Relaxed structures from a DFT study of Sn on W's site at the 1/2⟨111⟩ edge dislocation in W (Im-3m)

They can include metastable forms and reference structures, such as a clean host or a free molecule. Learned potentials proposed many of the starting structures, and made any amorphous part.

The defect in the dipole's cell (SnW608), relaxed in PBEsol with the first 428 atoms held:
609
Lattice="39.8148 0 0 0.4843 31.2347 -2.5757 0 0 7.7272" pbc="T T T"
W 0.711 15.689 -1.291
W 3.355 15.82 -1.294
W 16.659 15.759 -1.286
W 6.01 15.929 -1.294
W 14.012 15.882 -1.284
W 8.679 15.984 -1.291
W 11.351 15.967 -1.287
W 0.592 20.234 -1.29
W 3.272 20.339 -1.292
W 16.762 20.297 -1.286
W 5.967 20.417 -1.292
W 11.377 20.444 -1.288
W 14.076 20.389 -1.286
W 8.672 20.455 -1.29
W 0.388 24.712 -1.285
W 3.152 24.807 -1.289
W 16.925 24.777 -1.291
W 5.909 24.88 -1.291
W 8.663 24.918 -1.29
W 11.415 24.911 -1.289
W 14.168 24.861 -1.289
W 22.781 28.905 -1.29
W 19.92 29.047 -1.291
W 37.164 28.962 -1.287
W 40.011 29.091 -1.287
W 3.028 29.21 -1.289
W 17.08 29.177 -1.29
W 5.849 29.31 -1.29
W 14.257 29.289 -1.29
W 8.653 29.368 -1.291
W 11.45 29.361 -1.29
W 5.374 9.097 -0.057
W 7.901 9.272 -0.063
W 0.574 0.068 -0.001
W 17.627 0.074 -0.002
W 3.426 0.197 -0.001
W 14.772 0.211 -0.003
W 6.273 0.311 -0.003
W 11.928 0.324 0
W 9.102 0.365 -0.002
W 26.237 4.12 -0.001
W 29.012 4.095 0
W 31.789 4.123 0.001
W 23.455 4.192 0
W 34.573 4.195 0
W 20.657 4.295 0.002
W 37.372 4.295 -0.003
W 0.37 4.408 -0.006
W 17.84 4.415 0.005
W 3.21 4.536 -0.01
W 14.991 4.553 0.006
W 6.105 4.687 -0.01
W 12.079 4.715 -0.001
W 9.093 4.819 0
W 23.569 8.638 -0.002
W 26.292 8.576 -0.002
W 29.019 8.553 -0.001
W 31.748 8.574 0.001
W 34.474 8.634 0.002
W 20.855 8.729 0.001
W 37.193 8.722 -0.002
W 18.154 8.838 0.008
W 39.901 8.827 -0.008
W 2.76 8.949 -0.023
W 15.489 8.968 0.026
W 10.375 9.293 0.041
W 18.364 13.384 -0.001
W 39.701 13.363 0
W 2.523 13.502 -0.004
W 15.731 13.528 0.002
W 5.157 13.643 -0.005
W 7.801 13.742 -0.004
W 13.098 13.666 0.002
W 10.452 13.753 0
W 2.43 18.047 -0.005
W 5.097 18.148 -0.005
W 15.82 18.071 0.002
W 7.779 18.21 -0.003
W 10.468 18.217 0
W 13.151 18.166 0.002
W 2.308 22.552 -0.002
W 5.031 22.632 -0.004
W 15.933 22.578 -0.001
W 7.758 22.681 -0.003
W 10.486 22.687 -0.001
W 13.212 22.651 0
W 18.875 26.91 -0.005
W 39.164 26.873 0.003
W 2.158 26.983 0
W 16.072 27.02 -0.002
W 4.952 27.076 -0.002
W 7.733 27.134 -0.003
W 10.508 27.145 -0.002
W 13.285 27.104 -0.001
W 27.611 30.897 -0.001
W 30.434 30.887 0.001
W 24.773 30.992 0
W 33.269 30.965 0
W 21.919 31.124 0
W 36.119 31.087 -0.002
W 38.972 31.217 -0.001
W 12.895 9.13 0.063
W 7.845 6.914 1.249
W 25.276 1.925 1.288
W 28.078 1.872 1.288
W 30.875 1.887 1.288
W 22.458 2.027 1.288
W 33.685 1.962 1.288
W 36.509 2.071 1.286
W 19.623 2.152 1.289
W 39.346 2.193 1.285
W 2.385 2.325 1.284
W 16.77 2.29 1.288
W 13.895 2.44 1.286
W 5.261 2.468 1.286
W 8.141 2.579 1.282
W 11.014 2.568 1.288
W 28.098 6.325 1.287
W 30.85 6.332 1.288
W 22.591 6.436 1.289
W 25.346 6.362 1.287
W 33.605 6.383 1.288
W 19.829 6.534 1.292
W 36.365 6.465 1.286
W 17.058 6.646 1.3
W 39.13 6.564 1.281
W 2.091 6.674 1.271
W 4.908 6.789 1.259
W 14.248 6.765 1.31
W 11.331 6.902 1.325
W 36.219 10.936 1.29
W 20.054 11.022 1.287
W 38.894 11.047 1.287
W 17.401 11.149 1.293
W 1.731 11.175 1.279
W 4.355 11.326 1.27
W 14.775 11.3 1.302
W 6.958 11.479 1.267
W 9.565 11.543 1.288
W 12.173 11.461 1.306
W 1.592 15.734 1.284
W 17.539 15.714 1.289
W 14.896 15.844 1.292
W 4.239 15.86 1.281
W 12.24 15.945 1.29
W 6.899 15.955 1.283
W 9.57 15.986 1.287
W 1.483 20.271 1.284
W 17.653 20.261 1.288
W 4.169 20.369 1.283
W 6.868 20.435 1.285
W 12.278 20.431 1.289
W 14.973 20.361 1.29
W 9.574 20.457 1.287
W 1.309 24.746 1.289
W 17.845 24.745 1.283
W 4.072 24.835 1.286
W 15.086 24.836 1.286
W 6.828 24.898 1.285
W 9.58 24.921 1.286
W 12.332 24.899 1.287
W 35.253 28.87 1.289
W 20.871 29.001 1.285
W 38.115 29.006 1.289
W 1.141 29.131 1.288
W 18.025 29.135 1.285
W 3.97 29.246 1.286
W 6.786 29.336 1.285
W 12.383 29.343 1.285
W 15.196 29.255 1.286
W 9.586 29.374 1.285
W 3.644 8.994 2.544
W 6.228 9.16 2.504
W 8.746 9.3 2.54
W 18.579 0.028 2.575
W 1.525 0.112 2.575
W 4.377 0.238 2.574
W 15.724 0.166 2.573
W 7.218 0.338 2.571
W 12.874 0.291 2.574
W 10.042 0.362 2.574
W 27.163 4.106 2.575
W 29.937 4.099 2.576
W 32.716 4.143 2.576
W 24.384 4.164 2.575
W 35.505 4.226 2.575
W 21.591 4.258 2.577
W 38.308 4.331 2.572
W 1.313 4.449 2.568
W 18.781 4.373 2.579
W 15.946 4.505 2.583
W 4.167 4.583 2.566
W 7.089 4.737 2.574
W 13.058 4.661 2.581
W 10.076 4.81 2.566
W 24.476 8.614 2.573
W 27.2 8.563 2.574
W 29.928 8.555 2.576
W 32.656 8.59 2.577
W 21.758 8.696 2.575
W 35.381 8.661 2.577
W 19.052 8.8 2.581
W 38.098 8.755 2.572
W 0.982 8.865 2.564
W 16.375 8.921 2.593
W 13.754 9.07 2.625
W 11.222 9.255 2.642
W 19.244 13.339 2.574
W 37.936 13.276 2.577
W 0.766 13.408 2.574
W 16.608 13.479 2.577
W 3.401 13.55 2.571
W 13.976 13.623 2.578
W 6.037 13.683 2.571
W 11.336 13.732 2.577
W 8.685 13.758 2.573
W 0.66 17.966 2.572
W 16.705 18.033 2.577
W 3.317 18.084 2.57
W 14.043 18.138 2.578
W 5.99 18.174 2.571
W 8.675 18.219 2.573
W 11.364 18.205 2.576
W 0.498 22.487 2.577
W 16.838 22.548 2.574
W 3.215 22.581 2.572
W 14.12 22.63 2.576
W 5.939 22.653 2.572
W 8.667 22.688 2.573
W 11.395 22.68 2.575
W 19.814 26.871 2.57
W 40.102 26.911 2.577
W 3.09 27.016 2.574
W 17.005 26.986 2.572
W 5.88 27.1 2.573
W 8.658 27.144 2.573
W 11.433 27.137 2.574
W 14.212 27.08 2.574
W 28.553 30.881 2.576
W 31.377 30.904 2.578
W 25.72 30.953 2.575
W 34.218 31.004 2.575
W 22.871 31.078 2.576
W 37.07 31.13 2.574
W 20.015 31.216 2.575
W 3.022 6.712 3.841
W 5.87 6.835 3.829
W 5.223 11.382 3.842
W 7.826 11.514 3.846
W 26.212 1.9 3.864
W 29.01 1.869 3.864
W 31.81 1.906 3.864
W 23.399 1.989 3.863
W 34.625 1.996 3.863
W 20.57 2.109 3.864
W 37.454 2.111 3.861
W 0.48 2.236 3.86
W 17.724 2.243 3.864
W 3.342 2.372 3.86
W 14.856 2.39 3.862
W 6.223 2.512 3.862
W 11.973 2.532 3.86
W 9.099 2.584 3.859
W 26.263 6.345 3.862
W 29.015 6.322 3.863
W 31.768 6.345 3.864
W 23.51 6.408 3.863
W 34.524 6.407 3.863
W 20.75 6.499 3.866
W 37.286 6.497 3.86
W 0.238 6.599 3.854
W 17.984 6.607 3.872
W 15.193 6.724 3.884
W 8.96 6.919 3.85
W 12.319 6.864 3.899
W 20.943 10.983 3.861
W 37.113 10.971 3.865
W 18.283 11.105 3.866
W 39.78 11.088 3.86
W 2.609 11.222 3.852
W 15.648 11.246 3.874
W 13.041 11.413 3.883
W 10.437 11.53 3.874
W 39.646 15.643 3.862
W 18.419 15.668 3.863
W 2.473 15.778 3.858
W 15.778 15.802 3.867
W 5.124 15.897 3.857
W 13.127 15.916 3.867
W 7.788 15.974 3.86
W 10.46 15.981 3.864
W 2.377 20.306 3.859
W 15.868 20.331 3.865
W 5.068 20.395 3.859
W 7.77 20.447 3.861
W 13.178 20.412 3.865
W 10.476 20.453 3.863
W 18.767 24.71 3.857
W 39.28 24.678 3.868
W 2.231 24.778 3.863
W 16.005 24.808 3.861
W 4.99 24.859 3.861
W 7.746 24.911 3.861
W 10.498 24.919 3.862
W 13.25 24.882 3.862
W 36.209 28.917 3.865
W 21.824 28.954 3.861
W 39.063 29.049 3.864
W 18.971 29.092 3.86
W 2.086 29.171 3.863
W 16.137 29.217 3.861
W 4.91 29.28 3.861
W 13.319 29.319 3.861
W 7.72 29.356 3.861
W 10.518 29.371 3.861
W 16.676 0.12 5.149
W 5.325 0.277 5.149
W 13.822 0.253 5.149
W 8.161 0.356 5.148
W 36.438 4.259 5.149
W 39.246 4.369 5.146
W 2.259 4.491 5.142
W 5.133 4.634 5.141
W 11.078 4.768 5.137
W 25.384 8.593 5.149
W 39.001 8.79 5.146
W 1.873 8.905 5.135
W 4.513 9.043 5.108
W 7.064 9.223 5.073
W 20.125 13.295 5.148
W 1.645 13.455 5.149
W 4.278 13.598 5.146
W 6.918 13.717 5.147
W 1.544 18.008 5.147
W 4.206 18.118 5.146
W 6.884 18.195 5.147
W 17.742 22.515 5.148
W 4.122 22.608 5.147
W 6.848 22.669 5.148
W 20.755 26.829 5.144
W 17.939 26.949 5.147
W 6.806 27.119 5.148
W 9.583 27.148 5.149
W 15.141 27.052 5.149
W 39.438 0.025 5.15
W 2.475 0.155 5.151
W 10.984 0.347 5.151
W 25.311 4.14 5.151
W 28.088 4.098 5.151
W 30.863 4.108 5.152
W 22.524 4.224 5.152
W 33.644 4.167 5.151
W 19.72 4.334 5.154
W 16.896 4.459 5.158
W 14.028 4.606 5.156
W 8.095 4.783 5.159
W 28.11 8.556 5.15
W 30.838 8.562 5.152
W 33.565 8.611 5.153
W 22.663 8.666 5.15
W 36.287 8.69 5.151
W 19.952 8.763 5.154
W 17.263 8.878 5.163
W 14.616 9.017 5.187
W 12.057 9.2 5.225
W 9.556 9.3 5.156
W 38.819 13.319 5.152
W 17.486 13.431 5.151
W 14.854 13.577 5.154
W 12.218 13.703 5.154
W 9.568 13.762 5.15
W 17.589 17.992 5.153
W 14.932 18.106 5.154
W 9.572 18.221 5.15
W 12.259 18.189 5.153
W 1.403 22.52 5.151
W 15.027 22.606 5.151
W 9.577 22.69 5.15
W 12.304 22.668 5.151
W 38.225 26.834 5.155
W 1.223 26.947 5.152
W 4.022 27.047 5.15
W 12.358 27.123 5.15
W 26.667 30.92 5.15
W 29.493 30.878 5.151
W 32.322 30.931 5.152
W 23.822 31.034 5.152
W 35.168 31.045 5.15
W 20.968 31.17 5.151
W 38.021 31.173 5.15
W 27.145 1.883 6.44
W 29.943 1.875 6.44
W 32.746 1.932 6.439
W 24.338 1.955 6.439
W 35.567 2.032 6.438
W 21.515 2.067 6.44
W 18.675 2.197 6.44
W 38.399 2.151 6.436
W 1.431 2.28 6.436
W 15.814 2.339 6.439
W 4.301 2.42 6.437
W 12.933 2.49 6.436
W 7.182 2.55 6.436
W 10.057 2.582 6.439
W 27.181 6.332 6.438
W 29.933 6.325 6.439
W 24.428 6.383 6.439
W 32.686 6.362 6.44
W 35.444 6.435 6.438
W 21.671 6.467 6.441
W 38.208 6.53 6.435
W 1.163 6.636 6.426
W 18.907 6.569 6.446
W 3.961 6.749 6.413
W 6.849 6.882 6.393
W 21.835 10.947 6.436
W 38.005 11.008 6.439
W 0.849 11.131 6.433
W 19.167 11.063 6.44
W 16.523 11.196 6.447
W 3.483 11.273 6.424
W 6.089 11.435 6.417
W 8.694 11.537 6.429
W 16.128 6.685 6.456
W 13.293 6.811 6.466
W 10.273 6.922 6.451
W 13.906 11.357 6.457
W 11.304 11.501 6.455
W 19.298 15.621 -1.289
W 27.301 19.747 -1.331
W 32.516 19.808 -1.251
W 24.686 19.889 -1.308
W 22.071 20.048 -1.303
W 35.118 19.97 -1.272
W 37.751 20.111 -1.281
W 19.426 20.181 -1.29
W 28.298 24.342 -1.291
W 25.295 24.435 -1.32
W 34.638 24.497 -1.261
W 22.464 24.56 -1.308
W 37.434 24.606 -1.276
W 19.687 24.675 -1.297
W 28.536 28.664 -1.29
W 31.414 28.695 -1.287
W 25.661 28.756 -1.287
W 34.295 28.822 -1.287
W 29.927 19.706 -1.232
W 31.748 24.353 -1.243
W 26.536 22.052 -0.082
W 26.334 13.049 -0.002
W 29.024 13.021 -0.001
W 31.715 13.042 0
W 23.663 13.137 -0.003
W 34.391 13.123 0.002
W 37.053 13.234 0.002
W 21.006 13.252 -0.003
W 26.372 17.535 -0.007
W 29.028 17.471 -0.001
W 31.687 17.519 0.005
W 34.321 17.642 0.005
W 23.74 17.666 -0.007
W 21.109 17.813 -0.003
W 36.954 17.786 0.002
W 18.471 17.948 0
W 39.594 17.922 -0.002
W 29.042 21.966 -0.011
W 23.976 22.229 -0.043
W 34.088 22.2 0.046
W 36.726 22.337 0.017
W 21.331 22.366 -0.016
W 18.644 22.481 -0.005
W 39.411 22.452 0.004
W 27.511 26.488 0.018
W 30.504 26.47 -0.017
W 24.565 26.64 -0.007
W 33.462 26.609 0.009
W 21.697 26.786 -0.01
W 36.338 26.752 0.009
W 31.537 22.026 0.081
W 28.136 19.717 1.227
W 25.548 19.833 1.249
W 26.273 24.376 1.249
W 25.417 10.831 1.284
W 28.12 10.788 1.287
W 30.826 10.794 1.288
W 33.53 10.845 1.291
W 22.727 10.913 1.284
W 25.473 15.333 1.283
W 28.131 15.253 1.282
W 30.811 15.26 1.288
W 33.474 15.344 1.293
W 22.817 15.44 1.281
W 36.125 15.463 1.292
W 20.177 15.576 1.285
W 38.767 15.597 1.288
W 30.763 19.732 1.327
W 33.379 19.861 1.307
W 22.944 19.999 1.272
W 35.991 20.019 1.303
W 20.31 20.139 1.28
W 38.635 20.154 1.289
W 29.646 24.345 1.287
W 32.731 24.407 1.325
W 23.398 24.524 1.262
W 35.576 24.532 1.31
W 20.61 24.638 1.276
W 38.359 24.643 1.296
W 26.62 28.715 1.29
W 29.498 28.661 1.291
W 32.373 28.731 1.288
W 23.738 28.855 1.286
W 27.374 21.979 2.503
W 24.837 22.185 2.515
W 27.231 13.035 2.573
W 29.921 13.021 2.576
W 24.551 13.104 2.572
W 32.607 13.067 2.577
W 21.89 13.211 2.572
W 35.28 13.157 2.578
W 29.927 17.434 2.552
W 27.263 17.522 2.575
W 24.613 17.615 2.564
W 32.569 17.556 2.578
W 35.2 17.692 2.582
W 21.987 17.766 2.572
W 37.834 17.832 2.576
W 19.35 17.903 2.574
W 29.861 22.006 2.586
W 34.957 22.247 2.611
W 22.219 22.321 2.554
W 19.541 22.445 2.567
W 37.618 22.378 2.587
W 28.518 26.439 2.584
W 31.508 26.507 2.578
W 25.533 26.586 2.567
W 22.648 26.74 2.566
W 34.43 26.66 2.585
W 37.283 26.793 2.583
W 32.377 22.082 2.65
W 26.357 19.79 3.832
W 23.804 19.945 3.841
W 27.255 24.348 3.816
W 24.344 24.482 3.836
W 21.536 24.599 3.847
W 26.317 10.812 3.861
W 29.022 10.785 3.863
W 31.728 10.807 3.865
W 23.623 10.882 3.859
W 34.426 10.873 3.867
W 29.027 15.242 3.863
W 26.352 15.292 3.855
W 31.703 15.28 3.87
W 23.699 15.4 3.856
W 34.359 15.381 3.87
W 21.057 15.53 3.86
W 37.006 15.508 3.866
Sn 29.031 19.697 3.86
W 31.706 19.767 3.894
W 34.259 19.917 3.887
W 21.183 20.095 3.855
W 36.878 20.067 3.871
W 18.542 20.221 3.862
W 39.518 20.194 3.864
W 30.76 24.333 3.908
W 33.688 24.455 3.893
W 36.507 24.569 3.881
W 27.58 28.677 3.862
W 30.455 28.665 3.868
W 24.699 28.805 3.863
W 33.334 28.775 3.865
W 25.445 13.077 5.149
W 22.776 13.172 5.148
W 25.491 17.575 5.147
W 22.862 17.717 5.144
W 28.212 22.012 5.127
W 25.694 22.117 5.082
W 23.102 22.276 5.119
W 20.438 22.407 5.141
W 29.502 26.427 5.149
W 26.513 26.532 5.147
W 23.602 26.693 5.143
W 28.127 13.024 5.15
W 30.819 13.03 5.153
W 33.501 13.092 5.154
W 36.168 13.194 5.154
W 28.13 17.439 5.174
W 30.796 17.509 5.151
W 33.447 17.593 5.161
W 36.076 17.74 5.155
W 20.229 17.858 5.15
W 38.714 17.877 5.152
W 30.695 21.956 5.214
W 33.228 22.156 5.217
W 35.839 22.292 5.175
W 38.514 22.416 5.16
W 32.493 26.558 5.161
W 35.386 26.707 5.161
W 27.218 10.798 6.438
W 29.923 10.786 6.439
W 32.629 10.825 6.441
W 24.518 10.852 6.435
W 35.324 10.902 6.442
W 29.922 15.249 6.445
W 27.243 15.267 6.439
W 32.583 15.318 6.443
W 24.583 15.361 6.433
W 35.243 15.42 6.445
W 21.936 15.484 6.434
W 37.886 15.552 6.441
